Relaxed structures from a DFT study of an O vacancy near the interface of amorphous HfO2 on amorphous InGaZn4O7

They can include metastable forms and reference structures, such as a clean host or a free molecule. Learned potentials proposed many of the starting structures, and made any amorphous part.

A periodic cell (Ga11Hf40In11O157Zn44), relaxed in r2SCAN:
263
Lattice="11 0 0 0 11 0 0 0 26.5684" pbc="T T T"
O 4.387 8.57 0.081
O 2.919 6.421 0.64
O 10.912 7.097 0.577
In 1.47 2.519 0.831
O 6.735 8.969 0.933
O 9.692 9.493 0.899
Zn 7.31 7.114 1.13
Zn 0.117 10.789 1.082
O 6.158 5.543 1.329
Zn 5.873 1.78 1.42
O 1.21 4.467 1.45
Zn 2.85 8.346 1.399
O 1.859 9.959 1.365
O 5.145 10.964 1.522
In 7.954 10.51 1.595
O 10.843 1.572 2.027
Zn 4.402 6.007 1.964
Zn 3.299 0.047 2.126
Zn 10.14 7.916 2.2
O 7.78 1.438 2.325
O 2.61 1.852 2.46
Zn 5.504 9.145 2.527
O 5.397 3.223 2.597
O 8.886 4.121 2.688
Zn 6.913 4.358 2.707
Ga 9.282 2.356 2.783
O 8.396 7.253 2.798
O 4.196 7.798 2.848
Zn 1.442 5.168 3.189
O 3.425 5.414 3.597
O 7.022 9.953 3.591
Zn 0.969 1.84 3.712
In 3.72 3.208 3.734
O 0.098 6.505 3.656
O 10.249 9.175 3.915
O 3.968 10.577 3.989
In 9.026 5.709 4.132
Zn 5.766 0.247 4.377
O 1.701 3.526 4.424
O 9.948 1.875 4.522
Zn 8.189 8.697 4.473
O 7.075 4.878 4.632
Ga 3.595 7.039 4.597
O 2.175 8.357 4.568
Zn 10.131 10.939 4.73
Ga 0.391 7.953 4.772
O 5.005 2.061 5.04
O 1.263 0.3 5.087
Ga 2.731 10.031 5.167
Zn 6.351 3.358 5.48
O 8.263 7.197 5.68
O 5.043 7.388 5.682
Zn 1.04 4.694 5.905
O 10.04 4.961 5.867
Zn 9.555 3.068 6.111
Zn 6.512 6.145 6.099
O 8.884 10.381 6.108
O 2.379 6.096 6.252
O 5.999 10.844 6.376
Ga 1.176 1.353 6.64
O 0.085 7.935 6.578
O 7.76 2.417 6.73
Zn 5.358 8.979 6.739
Zn 4.668 1.296 6.776
Ga 7.679 0.498 6.937
O 0.462 3.003 6.919
O 5.344 4.509 6.88
O 3.293 9.493 6.879
In 9.459 6.576 7.333
O 2.845 1.129 7.398
Zn 10.198 9.568 7.379
Zn 3.7 5.3 7.479
Zn 1.986 7.667 7.548
O 0.085 0.312 7.703
O 7.627 5.524 7.975
O 6.344 8.339 8.339
In 6.579 3.654 8.42
O 5.229 2.018 8.503
Ga 2.667 10.463 8.468
Zn 0.645 3.888 8.716
O 10.693 5.575 8.729
O 7.697 0.27 8.75
O 3.488 6.904 8.836
O 9.4 8.389 8.755
O 1.449 9.101 8.827
O 2.609 4.151 8.882
Zn 3.318 2.362 9.214
Ga 0.239 0.929 9.444
Zn 4.638 8.358 9.452
Zn 5.747 0.551 9.634
In 6.743 6.46 9.613
O 4.199 10.254 9.591
O 2.045 0.783 9.832
O 10.674 2.603 9.808
In 7.707 9.345 9.804
O 5.349 4.895 10.028
In 10.953 8.946 10.323
Zn 8.274 1.355 10.434
O 7.373 3.121 10.405
In 3.294 5.519 10.446
O 10.104 10.883 10.389
Ga 10.289 5.918 10.465
O 8.439 6.121 10.881
O 6.061 8.001 10.853
O 4.09 2.097 11.039
O 0.549 7.109 11.074
O 6.909 10.988 11.1
Zn 5.584 3.363 11.373
O 8.946 8.864 11.5
In 3.333 10.985 11.535
Zn 8.422 4.266 11.639
O 10.424 4.551 11.717
Zn 10.768 2.626 11.771
O 1.589 9.791 11.915
O 2.297 4.601 12.07
O 3.72 6.901 12.079
Zn 2.074 7.955 12.183
O 9.084 1.6 12.303
Zn 9.412 10.626 12.254
Zn 2.751 2.672 12.382
Zn 8.321 7.383 12.557
Ga 5.176 7.947 12.579
O 4.722 9.736 12.578
O 1.034 1.811 12.939
Zn 6.38 10.785 12.952
Zn 0.566 5.449 13.067
O 5.155 4.018 13.174
O 6.562 7.025 13.415
O 3.731 0.926 13.466
O 8.185 4.101 13.559
Zn 3.484 5.113 13.622
Zn 1.051 10.851 13.685
O 6.544 1.616 13.791
O 1.403 7.107 13.781
Ga 8.277 2.272 13.885
O 9.561 6.65 13.892
O 10.217 9.957 13.873
Zn 6.492 5.086 13.99
Zn 10.755 8.11 14.348
O 7.189 9.59 14.276
O 2.96 3.199 14.367
O 10.932 4.253 14.607
Zn 4.083 10.252 14.604
Hf 4.809 2.236 14.685
O 4.53 8.202 14.718
O 2.192 9.701 14.873
Hf 1.138 2.68 14.961
O 9.325 1.518 15.194
Hf 9.287 5.227 15.346
O 3.128 5.744 15.446
Hf 2.589 7.695 15.432
Hf 8.762 10.335 15.376
Hf 6.532 7.85 15.521
O 0.996 0.839 15.566
O 7.287 5.899 15.611
O 4.767 0.689 16.03
O 5.116 3.755 16.065
O 8.477 8.354 16.13
O 8.163 3.735 16.218
O 0.657 7.916 16.168
O 7.532 0.46 16.544
O 10.273 9.989 16.612
O 1.839 3.313 16.76
Hf 1.331 10.275 16.856
O 5.42 6.583 17.012
O 5.888 9.117 16.996
Hf 3.415 4.606 17.139
O 9.822 6.018 17.119
O 2.921 8.777 17.189
Hf 8.721 2.066 17.266
Hf 6.63 4.738 17.402
Hf 10.107 8.037 17.475
Hf 5.857 0.086 17.667
O 1.973 0.71 18.041
O 10.24 3.487 17.958
Hf 4.505 7.938 18.172
O 10.186 1.021 18.286
O 2.989 6.234 18.305
O 7.298 2.945 18.408
Hf 0.934 2.315 18.48
O 4.94 4.31 18.524
O 0.361 9.389 18.637
O 7.726 5.877 18.787
O 8.766 8.684 18.946
O 7.557 0.393 19.012
O 4.774 9.871 18.975
O 2.44 3.765 19.1
O 5.069 1.483 19.179
Hf 9.655 5.087 19.159
O 0.276 6.841 19.311
Hf 9.389 10.646 19.592
O 5.626 7.396 19.828
Hf 1.862 5.632 20.031
Hf 4.222 3.19 20.07
Hf 7.682 7.593 20.243
Hf 7.295 2.041 20.411
O 8.759 3.666 20.428
O 0.18 4.441 20.391
Hf 1.079 8.744 20.364
O 0.752 1.872 20.456
O 2.428 10.272 20.595
Hf 4.38 10.964 20.56
O 2.737 7.522 20.68
O 9.087 1.188 20.884
O 9.06 6.378 20.968
O 5.911 3.463 21.1
O 10.91 10.32 21.053
O 3.39 1.645 21.247
O 3.467 4.889 21.233
O 8.373 9.534 21.316
O 6.204 0.495 21.396
Hf 10.248 2.821 21.497
Hf 4.683 7.373 21.669
Hf 1.624 0.678 21.884
O 4.744 9.426 21.884
O 6.745 7.937 22.129
O 10.993 8.016 22.088
O 1.274 5.881 22.324
O 5.694 5.883 22.643
Hf 6.65 9.987 22.637
O 7.649 2.456 22.7
Hf 10.015 6.113 22.724
O 1.5 3.093 22.814
Hf 9.922 9.864 22.832
O 10.823 1.081 22.941
Hf 6.417 4.043 23.029
O 10.193 4.073 23.094
Hf 2.728 4.533 23.104
O 1.651 9.71 23.077
O 3.593 7.356 23.391
O 8.146 5.436 23.541
Hf 1.578 7.673 23.452
O 4.491 3.459 23.616
O 8.276 10.775 23.629
O 8.96 8.013 23.674
O 2.332 0.973 23.855
Hf 7.044 7.075 24.109
O 5.68 0.618 24.258
Hf 0.466 2.369 24.514
O 6.128 8.92 24.479
Hf 7.687 1.46 24.611
O 10.991 6.722 24.573
O 2.411 5.659 24.793
O 10.723 9.678 24.769
Hf 4.032 1.855 24.871
Zn 9.077 4.067 24.857
O 7.102 3.507 25.017
O 9.495 2.071 25.064
Hf 1.823 10.379 25.074
O 5.582 6.074 25.259
O 2.094 8.353 25.319
O 2.322 2.952 25.517
Hf 3.877 7.091 25.467
O 10.929 4.097 25.676
Hf 9.842 8.1 25.685
O 3.645 0.003 25.802
O 8.134 7.091 25.92
O 0.783 0.88 26.073
Hf 5.546 10.164 26.057
O 7.239 0.396 26.335
Zn 5.873 4.37 26.311
O 4.983 2.621 26.434
Hf 1.041 5.629 26.361

A periodic cell (Ga22Hf80In22O313Zn88, charge +2), relaxed in HSE06:
525
Lattice="11 11 0 -11 11 0 0 0 26.5684" pbc="T T T"
O 4.353 8.643 0.117
O -0.072 7.138 0.514
O 3.001 17.447 0.497
O -0.028 18.145 0.546
O 2.951 6.468 0.603
In 1.483 2.564 0.84
O -4.22 8.998 0.851
O -1.283 9.526 0.865
In 1.475 13.575 0.877
O -1.305 20.526 0.922
O 6.712 9.01 0.972
Zn 0.106 21.85 1.029
Zn -3.642 7.142 1.057
Zn 0.156 10.816 1.08
Zn -3.68 18.156 1.139
Zn -8.126 8.395 1.195
O -9.11 10.024 1.161
O -4.827 5.601 1.274
O -4.836 16.582 1.333
O 1.276 4.514 1.438
Zn 2.845 8.378 1.424
Zn -5.101 12.796 1.399
Zn 5.899 12.841 1.431
O 1.291 15.548 1.418
O 1.861 9.989 1.471
In -3.019 10.53 1.541
O -5.849 10.98 1.463
In 7.954 10.53 1.605
O 5.145 11.032 1.573
Zn 4.388 17.017 1.873
O -0.143 1.608 2.014
Zn 4.397 6.038 1.958
O -0.129 12.622 2.015
Zn -7.696 11.067 2.09
Zn -0.839 7.928 2.162
Zn 3.295 11.089 2.195
Zn -0.829 18.917 2.205
O -3.183 12.44 2.273
O 7.793 12.453 2.326
Zn -5.46 9.197 2.429
O -8.388 12.864 2.449
O 2.62 12.9 2.481
O 5.357 14.31 2.546
Zn 5.501 9.171 2.578
O -5.603 14.217 2.591
O -2.114 4.132 2.665
Zn -4.094 4.412 2.675
O -6.803 7.87 2.692
O -2.118 15.13 2.689
Zn -4.101 15.374 2.708
Ga -1.707 2.374 2.772
O -2.58 7.242 2.755
Ga -1.707 13.371 2.766
O -2.574 18.253 2.795
O 4.192 7.815 2.861
Zn 1.46 5.178 3.198
Zn 1.457 16.206 3.19
O -3.969 9.955 3.548
O 3.443 5.419 3.598
O 0.099 6.511 3.642
O 7.046 9.962 3.602
O 3.444 16.499 3.57
Zn 0.977 1.847 3.722
Zn 0.975 12.861 3.741
In -7.273 14.206 3.725
In 3.729 14.262 3.734
O 0.096 17.512 3.671
O -0.76 9.168 3.917
O -0.713 20.171 3.936
O -7.05 10.566 3.962
O 3.981 10.561 4.03
In -1.955 5.698 4.11
In -1.979 16.698 4.137
O 1.718 3.534 4.409
Zn -2.817 8.636 4.375
Zn 8.217 8.667 4.441
Zn -5.253 11.215 4.39
Zn 5.777 11.256 4.39
O 1.719 14.568 4.405
Ga 3.701 18.185 4.403
O -1.041 1.878 4.499
O -1.054 12.868 4.494
O -3.914 4.878 4.596
Ga 3.609 7.041 4.59
O 2.17 8.334 4.602
O -3.929 15.858 4.633
O 2.205 19.354 4.605
Zn -0.892 10.932 4.732
Zn 10.136 10.942 4.732
Ga 0.379 7.946 4.771
Ga 0.416 18.937 4.798
O 5.006 13.099 5.02
O -9.718 11.315 5.114
O 1.269 11.297 5.095
O -6.028 13.062 5.053
Ga -8.256 10.047 5.192
Ga 2.723 10.013 5.184
Zn -4.666 14.347 5.496
Zn 6.37 14.374 5.49
O -5.926 7.447 5.572
O -2.723 7.176 5.654
O 5.047 7.382 5.674
O -2.735 18.177 5.675
O -0.951 4.944 5.844
Zn 1.045 4.653 5.911
Zn 0.989 15.637 5.924
O -1.002 15.926 5.869
Zn -4.494 6.159 6.03
Zn -1.435 3.05 6.103
O 8.896 10.431 6.123
Zn -1.47 14.028 6.106
Zn -4.491 17.131 6.087
O -2.095 10.43 6.154
O 2.373 6.046 6.286
O -4.993 10.861 6.375
O 6.006 10.855 6.375
O 2.239 16.999 6.416
O 0.068 7.907 6.575
O 0.045 18.92 6.585
Ga 1.185 1.323 6.691
Zn -5.636 8.989 6.723
Zn 5.362 8.981 6.724
Ga 1.177 12.301 6.673
O 7.764 13.418 6.734
Zn -6.359 12.292 6.797
Zn 4.658 12.3 6.751
O -3.261 13.399 6.765
O 0.455 2.969 6.934
O 3.29 9.477 6.889
O -7.645 9.575 6.893
O 0.425 13.933 6.916
O -5.645 15.485 6.91
O 5.387 15.552 6.879
Ga -3.331 11.492 6.98
Ga 7.671 11.509 6.961
In -1.522 6.529 7.312
In -1.547 17.533 7.328
Zn -0.834 9.53 7.376
O 2.852 12.095 7.412
Zn 3.679 16.23 7.444
Zn -0.845 20.553 7.361
Zn 3.692 5.244 7.506
O -8.165 12.13 7.475
Zn 1.982 7.611 7.552
O 0.16 11.214 7.749
Zn 1.858 18.49 7.663
O 0.156 0.231 7.759
O -3.305 5.463 7.981
O -3.355 16.481 7.989
O -4.651 8.302 8.311
O 6.348 8.312 8.316
In -4.427 14.612 8.425
In 6.598 14.631 8.411
Ga -8.338 10.401 8.511
Ga 2.654 10.416 8.481
O 5.26 13.01 8.469
O -5.788 12.981 8.555
Zn 0.651 3.859 8.74
Zn 0.665 14.857 8.705
O -0.252 16.59 8.742
O -1.631 19.365 8.738
O -0.31 5.55 8.757
O 3.5 6.842 8.841
O -1.612 8.344 8.763
O -3.338 11.214 8.794
O 7.717 11.252 8.766
O 1.491 9.012 8.871
O 2.631 15.067 8.856
O 3.497 17.828 8.857
O 1.48 20 8.885
O 2.622 4.088 8.954
Zn 3.328 13.295 9.214
Zn -7.687 13.283 9.28
Zn -6.371 8.296 9.369
Zn 4.633 8.317 9.398
Ga 0.285 0.871 9.492
Ga 0.25 11.877 9.475
In -4.208 6.399 9.563
O 4.202 10.208 9.595
Zn -5.28 11.461 9.619
In -4.238 17.421 9.597
O -6.814 10.17 9.668
Zn 5.706 11.567 9.669
O -0.278 2.543 9.831
In -3.293 9.299 9.811
In 7.666 9.328 9.779
O -0.286 13.562 9.802
O -8.925 11.688 9.902
O 2.054 11.72 9.852
O 5.394 15.862 10.019
O -5.631 15.867 10.051
In -0.056 8.883 10.291
In -0.12 19.865 10.266
O -0.868 10.804 10.403
O 10.178 10.816 10.441
O -3.652 14.053 10.374
O 7.386 14.1 10.406
In 3.332 16.426 10.407
In 3.325 5.497 10.458
Ga -0.736 5.876 10.49
Zn -2.825 12.275 10.532
Zn 8.245 12.332 10.458
Ga -0.674 16.88 10.481
O -4.917 7.918 10.775
O 6.058 7.961 10.8
O -2.584 6.083 10.924
O -2.538 17.081 10.854
O 4.159 12.976 11.008
O 0.476 7.094 11.141
O -4.185 10.896 11.146
O 6.898 10.956 11.099
O -6.934 12.993 11.178
O 0.478 18.133 11.178
Zn -5.416 14.312 11.376
Zn 5.586 14.316 11.357
O -2.106 8.827 11.518
In 3.357 10.905 11.528
Zn -2.563 15.207 11.548
O -2.105 19.838 11.462
In -7.621 10.905 11.638
Zn -2.589 4.226 11.688
O -0.589 4.515 11.742
O -0.546 15.527 11.733
Zn -0.273 2.581 11.788
Zn -0.247 13.593 11.75
O 1.626 9.76 11.963
O 2.377 15.462 11.955
O 2.294 4.634 12.085
O 3.714 6.908 12.057
O 3.692 17.806 12.102
Zn 2.035 7.904 12.232
O -9.289 9.758 12.156
Zn 9.385 10.579 12.243
Zn 2.666 2.725 12.322
Zn -1.559 10.561 12.265
O -1.911 12.528 12.316
O 9.064 12.565 12.338
Zn 2.032 18.864 12.341
Ga -5.787 7.791 12.385
Zn 2.768 13.591 12.376
Ga 5.19 7.922 12.492
Zn -2.658 18.341 12.527
Zn -2.671 7.339 12.604
O 4.755 9.699 12.631
O -6.312 9.495 12.74
O 1.036 1.805 12.946
O 1.012 12.786 12.933
Zn -4.673 10.702 13.033
Zn 6.404 10.777 12.963
Zn 0.507 5.449 13.116
O -5.839 15 13.155
O 5.146 14.956 13.165
Zn 0.267 16.52 13.226
O 6.559 7.059 13.379
O 3.719 11.895 13.431
O -2.841 15.038 13.417
O -4.541 7.037 13.505
Zn 3.411 16.091 13.513
O -2.826 4.06 13.611
Zn 3.515 5.072 13.626
Zn 1.087 10.778 13.694
O -7.199 11.633 13.71
Zn -9.96 10.729 13.792
O -4.407 12.562 13.813
O 6.557 12.582 13.82
Zn -4.417 16.078 13.844
O -1.431 6.605 13.935
O 1.403 7.079 13.859
O -0.775 9.918 13.905
Ga 8.291 13.233 13.949
Ga -2.675 13.284 13.915
O -1.443 17.64 13.913
O 1.363 18.019 13.948
O -0.83 20.944 13.869
Zn -4.534 5.026 14.034
O 2.981 3.105 14.327
O -3.776 9.567 14.342
O 7.26 9.603 14.301
Zn -0.246 8.072 14.44
O 2.892 14.151 14.411
Zn -0.237 19.136 14.453
Zn -7.212 9.855 14.583
Zn 4.081 10.208 14.61
Hf -6.164 13.17 14.642
Hf 4.781 13.227 14.616
O -0.069 4.214 14.667
O 4.529 8.156 14.807
O -0.17 15.279 14.759
Hf 1.144 2.622 14.923
O 2.215 9.633 14.918
Hf 0.988 13.599 14.899
O -9.113 9.337 15.181
O -1.491 12.609 15.189
O 9.364 12.503 15.269
O 3.212 16.681 15.345
Hf -1.703 5.204 15.429
O 3.171 5.711 15.444
Hf -2.175 10.33 15.411
Hf 8.807 10.268 15.426
Hf 2.609 7.664 15.505
Hf 6.542 7.866 15.475
O -9.9 11.767 15.543
O 1.062 11.769 15.544
O -3.664 16.913 15.477
O -3.689 5.898 15.602
Hf -4.388 7.883 15.567
O -6.673 8.268 15.586
Hf -1.607 16.456 15.6
Hf 2.234 18.339 15.908
O 4.768 11.688 16.001
O 5.169 14.724 16.021
O -5.813 14.861 15.957
O -2.435 8.318 16.13
O -2.782 14.764 16.106
O -2.557 19.323 16.183
O -2.833 3.718 16.282
O 0.689 7.899 16.266
O -6.123 12.089 16.288
O 0.1 17.933 16.253
O -3.362 11.619 16.448
O -0.538 20.603 16.442
O 7.566 11.431 16.543
O -0.682 9.97 16.635
O 1.818 3.313 16.736
O 1.762 14.203 16.692
O 5.868 9.161 16.944
Hf 1.378 10.272 16.883
O -4.831 9.327 17.047
Hf -9.696 10.361 17.029
Hf 3.352 15.428 16.951
Hf 3.402 4.589 17.121
O 5.663 6.625 17.111
O -5.408 6.704 17.101
Hf -4.41 15.724 17.106
O -1.201 5.993 17.232
O 2.979 8.793 17.256
Hf -2.193 13.155 17.276
Hf -4.432 4.868 17.375
Hf 8.724 13.055 17.365
Hf -0.835 8.03 17.571
O -8.44 8.755 17.566
Hf 5.863 11.118 17.589
Hf -4.992 11.315 17.671
O -2.06 17.083 17.681
Hf -0.997 18.988 17.671
O 2.589 17.132 17.802
Hf -6.399 8.31 17.873
O -0.686 14.583 17.901
O 2.065 11.721 18.032
O -0.678 0.923 18.072
O -8.918 11.801 18.117
O -0.788 3.408 18.19
O 3.082 6.254 18.223
Hf 4.609 7.993 18.193
O -0.711 12.103 18.226
Hf 1.002 13.304 18.443
O -6.024 15.28 18.419
O 4.859 15.402 18.42
Hf 1.002 2.378 18.473
O -3.323 14.539 18.527
O 7.587 14.369 18.639
O 0.332 9.552 18.706
O 0.148 20.538 18.732
O -3.399 6.046 18.791
O -6.294 10.158 18.79
O -2.245 8.881 18.879
O 8.603 8.912 18.906
O -3.24 11.834 18.866
O 7.712 11.756 18.909
O 4.903 9.907 18.988
O 2.443 14.778 18.99
O 2.418 3.871 19.09
O 5.114 12.567 19.093
Hf -1.771 4.893 19.253
O 0.532 7.116 19.328
O -5.691 12.665 19.271
Hf -1.578 15.824 19.253
O 0.328 18.062 19.258
Hf -1.491 10.749 19.594
Hf 9.487 10.749 19.608
O -5.427 7.713 19.67
Hf 1.822 16.708 19.774
O 5.821 7.516 19.878
Hf 1.903 5.769 19.985
Hf 4.225 14.272 20.002
Hf -3.349 7.753 20.127
Hf -6.718 14.32 20.067
O 0.134 15.536 20.297
Hf 1.127 19.812 20.33
Hf 1.155 8.832 20.375
O 0.833 1.998 20.455
Hf 7.737 8.008 20.481
Hf -6.56 11.071 20.512
Hf 4.423 11.069 20.498
O 0.823 12.942 20.452
Hf -3.682 13.15 20.535
Hf 7.329 13.159 20.516
O 2.744 18.499 20.509
O -0.007 4.739 20.562
O 2.904 7.614 20.561
O -8.501 10.316 20.61
O 2.495 10.375 20.553
O -1.93 6.522 20.77
O 9.186 12.35 20.837
O -2.262 14.74 20.773
O -2.072 17.471 20.789
O -2.321 3.803 20.863
O -1.829 12.304 20.896
O -0.032 10.412 21.072
O -5.049 14.648 21.091
O 5.884 14.56 21.065
O 3.371 15.929 21.074
O -0.005 21.449 21.081
O 3.513 4.968 21.184
O -7.552 12.718 21.188
O 3.438 12.736 21.204
O -2.583 9.662 21.256
O 8.523 9.704 21.305
O -4.708 11.519 21.332
O 6.259 11.54 21.318
Hf -6.312 7.494 21.526
Hf -0.635 2.862 21.555
Hf -0.612 13.852 21.586
Hf 4.71 7.562 21.69
O -6.212 9.534 21.821
O 4.704 9.605 21.929
Hf -9.312 11.724 21.884
Hf 1.692 11.73 21.874
O -4.228 8.015 22.016
O -0.008 19.104 22.024
O -0.007 8.069 22.061
O 1.386 6.001 22.244
O 6.742 8.233 22.263
O 1.221 16.962 22.283
Hf -0.818 5.99 22.369
O -5.34 5.964 22.458
O 5.743 6.069 22.619
Hf -4.295 10.036 22.62
Hf -0.992 17.199 22.643
O 7.472 13.436 22.747
O -3.499 13.491 22.725
O 1.606 3.204 22.821
Hf -1.081 9.969 22.831
O 1.476 14.169 22.811
O -0.118 1.202 22.927
Hf 9.98 9.982 22.875
Hf 6.496 10.258 22.853
O -0.117 12.166 22.943
O 1.719 9.768 23.031
Hf -4.539 15.208 23.032
Hf 6.417 15.172 22.986
Hf 2.707 15.642 22.961
Hf 2.823 4.659 23.076
O -9.408 9.79 23.089
O -0.797 15.203 23.096
O -0.693 4.062 23.18
O -7.438 7.438 23.249
O -2.766 5.567 23.313
O 3.572 7.421 23.359
Hf 1.557 18.729 23.426
Hf 1.524 7.737 23.475
O -2.845 16.586 23.472
O -2.704 10.948 23.563
O 8.291 10.886 23.645
O -6.452 14.587 23.624
O 4.481 14.571 23.591
O -2.153 8.347 23.728
O -2.001 19.123 23.662
O -8.627 12.027 23.839
O 2.378 12.054 23.832
Hf -3.856 7.152 24.009
Hf 7.067 7.212 24.133
O 5.686 11.641 24.232
O -5.297 11.662 24.23
O -0.081 6.765 24.439
O -4.892 8.949 24.393
Hf 0.519 2.487 24.516
O -0.022 17.769 24.522
O 6.046 8.987 24.576
Hf -3.327 12.561 24.618
Hf 0.509 13.411 24.562
O -0.192 9.717 24.721
Hf 7.72 12.592 24.68
O 2.434 16.728 24.685
Zn -1.859 4.237 24.839
O 2.399 5.761 24.759
Hf -6.935 12.934 24.85
Zn -1.857 15.152 24.849
O -0.259 20.759 24.817
Hf 4.038 12.978 24.873
O -1.468 2.149 25.038
Hf 1.869 10.448 25.029
O -1.479 13.142 25.015
O -3.801 14.657 24.999
O 7.223 14.684 24.966
O -5.361 6.102 25.092
Hf -9.139 10.447 25.107
O 5.598 6.159 25.236
Hf -7.054 7.138 25.307
O 2.111 8.43 25.311
O 2.121 19.393 25.271
Hf 3.892 7.19 25.447
O 2.376 3.008 25.544
Hf -1.15 8.147 25.608
O 2.371 13.982 25.591
O -0.04 4.149 25.716
O -0.009 15.137 25.676
Hf -1.12 19.154 25.682
O -2.815 7.051 25.838
O -7.31 11.087 25.768
O 3.658 11.11 25.806
O -2.845 18.188 25.922
O 0.805 0.971 26.048
Hf -5.422 10.213 25.985
O 0.816 11.915 26.061
Hf 5.517 10.236 26.152
O -3.733 11.427 26.295
O 7.238 11.449 26.346
O 5.157 13.66 26.345
Zn -5.078 15.451 26.291
Zn 5.959 15.465 26.252
Hf 1.111 16.685 26.314
Hf 1.076 5.676 26.364
O -5.896 13.661 26.368
O -6.57 8.601 26.515
